Relaxed structures: P-3m1 CaI2(0001) on Pnma SrCaGe(100)

8 cells of CaI2(0001) on 3 of SrCaGe(100), with [11-20] along [001]; the film is strained by +1.9% and −4.7% in the plane and +1.5% along its normal. The learned potential PET-MAD placed the film on the substrate, for up to three pairs of terminations. DFT then relaxed up to 6 Å on each side of the interface, with the rest of the substrate held and the rest of the film rigid, and the same atoms of each slab alone.

The interface (60 Ca, 36 Ge, 48 I and 36 Sr atoms), relaxed in r2SCAN+rVV10:
180
Lattice="0 9.1155 0 -14.768 0 0 0 0 57.6" pbc="T T F"
Sr -13.537 7.435 6.873
Sr -8.614 7.435 6.873
Sr -3.692 7.435 6.873
Ca -13.541 3.66 7.515
Ca -8.618 3.66 7.515
Ca -3.696 3.66 7.515
Ge -11.077 5.596 8.098
Ge -6.154 5.596 8.098
Ge -1.232 5.596 8.098
Ge -13.537 0.964 8.713
Ge -8.615 0.964 8.713
Ge -3.692 0.964 8.713
Ca -11.073 8.568 9.278
Ca -6.151 8.568 9.278
Ca -1.228 8.568 9.278
Sr -11.074 2.925 10.233
Sr -6.151 2.925 10.233
Sr -1.229 2.925 10.233
Sr -13.536 6.218 10.616
Sr -8.614 6.218 10.616
Sr -3.691 6.218 10.616
Ca -13.538 0.674 11.696
Ca -8.615 0.674 11.696
Ca -3.692 0.674 11.696
Ge -11.076 8.149 12.321
Ge -6.153 8.149 12.321
Ge -1.231 8.149 12.321
Ge -13.537 3.591 12.594
Ge -8.615 3.591 12.594
Ge -3.692 3.591 12.594
Ca -11.076 5.234 13.285
Ca -6.153 5.234 13.285
Ca -1.231 5.234 13.285
Sr -11.076 1.632 14.306
Sr -6.153 1.632 14.306
Sr -1.231 1.632 14.306
Sr -13.537 7.484 14.654
Sr -8.615 7.484 14.654
Sr -3.692 7.484 14.654
Ca -13.537 3.881 15.675
Ca -8.615 3.881 15.675
Ca -3.692 3.881 15.675
Ge -11.076 5.525 16.366
Ge -6.153 5.525 16.366
Ge -1.231 5.525 16.366
Ge -13.537 0.967 16.638
Ge -8.615 0.967 16.638
Ge -3.692 0.967 16.638
Ca -11.076 8.439 17.33
Ca -6.153 8.439 17.33
Ca -1.231 8.439 17.33
Sr -11.076 2.926 18.35
Sr -6.153 2.926 18.35
Sr -1.231 2.926 18.35
Sr -13.537 6.189 18.699
Sr -8.615 6.189 18.699
Sr -3.692 6.189 18.699
Ca -13.537 0.677 19.719
Ca -8.615 0.677 19.719
Ca -3.692 0.677 19.719
Ge -11.076 8.149 20.41
Ge -6.153 8.149 20.41
Ge -1.231 8.149 20.41
Ge -13.537 3.591 20.683
Ge -8.615 3.591 20.683
Ge -3.692 3.591 20.683
Ca -11.076 5.234 21.374
Ca -6.153 5.234 21.374
Ca -1.231 5.234 21.374
Sr -11.076 1.632 22.395
Sr -6.153 1.632 22.395
Sr -1.231 1.632 22.395
Sr -13.537 7.484 22.743
Sr -8.615 7.484 22.743
Sr -3.692 7.484 22.743
Ca -13.537 3.881 23.764
Ca -8.615 3.881 23.764
Ca -3.692 3.881 23.764
Ge -11.076 5.525 24.455
Ge -6.153 5.525 24.455
Ge -1.231 5.525 24.455
Ge -13.537 0.967 24.727
Ge -8.615 0.967 24.727
Ge -3.692 0.967 24.727
Ca -11.076 8.429 25.393
Ca -6.155 8.425 25.384
Ca -1.229 8.424 25.384
Sr -6.159 2.931 26.444
Sr -1.225 2.93 26.443
Sr -11.077 2.924 26.456
Sr -13.536 6.167 26.867
Sr -8.617 6.167 26.868
Sr -3.692 6.157 26.886
Ca -13.54 0.572 27.817
Ca -8.614 0.572 27.818
Ca -3.692 0.566 27.765
Ge -11.077 8.175 28.397
Ge -6.149 8.162 28.373
Ge -1.236 8.161 28.374
Ge -13.545 3.544 28.915
Ge -8.609 3.544 28.914
Ge -3.691 3.543 28.89
Ca -11.08 5.469 29.63
Ca -6.189 5.493 29.648
Ca -1.193 5.49 29.646
Sr -6.093 1.721 30.175
Sr -1.291 1.719 30.18
Sr -11.08 1.76 30.235
I -11.003 4.347 33.123
I -7.286 6.649 33.093
I -14.702 6.678 33.077
I -3.634 9.037 33.058
I -14.672 2.1 33.243
I -3.637 4.373 33.153
I -11.017 8.957 33.19
I -7.392 2.136 33.266
Ca -9.784 6.64 34.949
Ca -2.466 6.689 34.9
Ca -2.479 2.132 35.028
Ca -13.534 4.444 34.977
Ca -6.108 4.429 35.027
Ca -13.543 8.902 35.026
Ca -6.121 8.934 34.967
Ca -9.876 2.103 35.103
I -1.284 4.445 36.746
I -12.424 2.127 36.789
I -4.992 2.1 36.789
I -8.653 4.407 36.79
I -12.305 6.658 36.759
I -4.939 6.707 36.767
I -8.644 8.903 36.767
I -1.312 8.923 36.758
I -7.533 2.115 40.191
I -0.149 2.115 40.191
I -11.225 4.393 40.191
I -3.841 4.393 40.191
I -7.533 6.672 40.191
I -0.149 6.672 40.191
I -11.225 8.951 40.191
I -3.841 8.951 40.191
Ca -10.031 2.114 41.999
Ca -2.647 2.114 41.999
Ca -13.723 4.393 41.999
Ca -6.339 4.393 41.999
Ca -10.031 6.672 41.999
Ca -2.647 6.672 41.999
Ca -13.723 8.951 41.999
Ca -6.339 8.951 41.999
I -12.529 2.115 43.805
I -5.145 2.115 43.805
I -8.837 4.394 43.805
I -1.453 4.394 43.805
I -12.529 6.673 43.805
I -5.145 6.673 43.805
I -8.837 8.951 43.805
I -1.453 8.951 43.805
I -7.695 2.111 47.273
I -0.311 2.111 47.273
I -11.387 4.39 47.273
I -4.003 4.39 47.273
I -7.695 6.669 47.273
I -0.311 6.669 47.273
I -11.387 8.948 47.273
I -4.003 8.948 47.273
Ca -10.204 2.111 49.076
Ca -2.82 2.111 49.076
Ca -13.895 4.39 49.076
Ca -6.511 4.39 49.076
Ca -10.204 6.668 49.076
Ca -2.82 6.668 49.076
Ca -13.895 8.947 49.076
Ca -6.511 8.947 49.076
I -12.717 2.111 50.872
I -5.333 2.111 50.872
I -9.025 4.39 50.872
I -1.641 4.39 50.872
I -12.717 6.669 50.872
I -5.333 6.669 50.872
I -9.025 8.948 50.872
I -1.641 8.948 50.872

The strained slab of P-3m1 CaI2(0001) alone (24 Ca and 48 I atoms), relaxed in r2SCAN+rVV10:
72
Lattice="0 9.1155 0 -14.768 0 0 0 0 32" pbc="T T F"
I -7.388 2.111 7.132
I -0.002 2.114 7.132
I -11.082 4.394 7.133
I -3.693 4.397 7.133
I -7.389 6.673 7.131
I -0.007 6.673 7.137
I -11.083 8.953 7.131
I -3.698 8.95 7.137
Ca -9.897 2.112 8.932
Ca -2.514 2.113 8.928
Ca -13.588 4.394 8.933
Ca -6.204 4.391 8.925
Ca -9.897 6.674 8.928
Ca -2.51 6.671 8.939
Ca -13.588 8.952 8.935
Ca -6.205 8.95 8.934
I -12.405 2.117 10.738
I -5.024 2.118 10.731
I -8.716 4.395 10.729
I -1.331 4.391 10.732
I -12.405 6.673 10.734
I -5.023 6.677 10.736
I -8.717 8.946 10.736
I -1.329 8.957 10.736
I -7.576 2.116 14.189
I -0.192 2.116 14.189
I -11.268 4.395 14.189
I -3.884 4.395 14.189
I -7.576 6.674 14.189
I -0.192 6.674 14.189
I -11.268 8.953 14.189
I -3.884 8.953 14.189
Ca -10.074 2.116 15.996
Ca -2.69 2.116 15.996
Ca -13.766 4.395 15.996
Ca -6.382 4.395 15.996
Ca -10.074 6.674 15.996
Ca -2.69 6.674 15.996
Ca -13.766 8.953 15.996
Ca -6.382 8.953 15.996
I -12.572 2.116 17.802
I -5.188 2.116 17.802
I -8.88 4.395 17.802
I -1.496 4.395 17.802
I -12.572 6.674 17.802
I -5.188 6.674 17.802
I -8.88 8.953 17.802
I -1.496 8.953 17.802
I -7.738 2.113 21.271
I -0.354 2.113 21.271
I -11.43 4.392 21.271
I -4.046 4.392 21.271
I -7.738 6.67 21.271
I -0.354 6.67 21.271
I -11.43 8.949 21.271
I -4.046 8.949 21.271
Ca -10.246 2.112 23.073
Ca -2.862 2.112 23.073
Ca -13.938 4.391 23.073
Ca -6.554 4.391 23.073
Ca -10.246 6.67 23.073
Ca -2.862 6.67 23.073
Ca -13.938 8.949 23.073
Ca -6.554 8.949 23.073
I -12.76 2.113 24.869
I -5.376 2.113 24.869
I -9.068 4.391 24.869
I -1.683 4.391 24.869
I -12.76 6.67 24.869
I -5.376 6.67 24.869
I -9.068 8.949 24.869
I -1.683 8.949 24.869
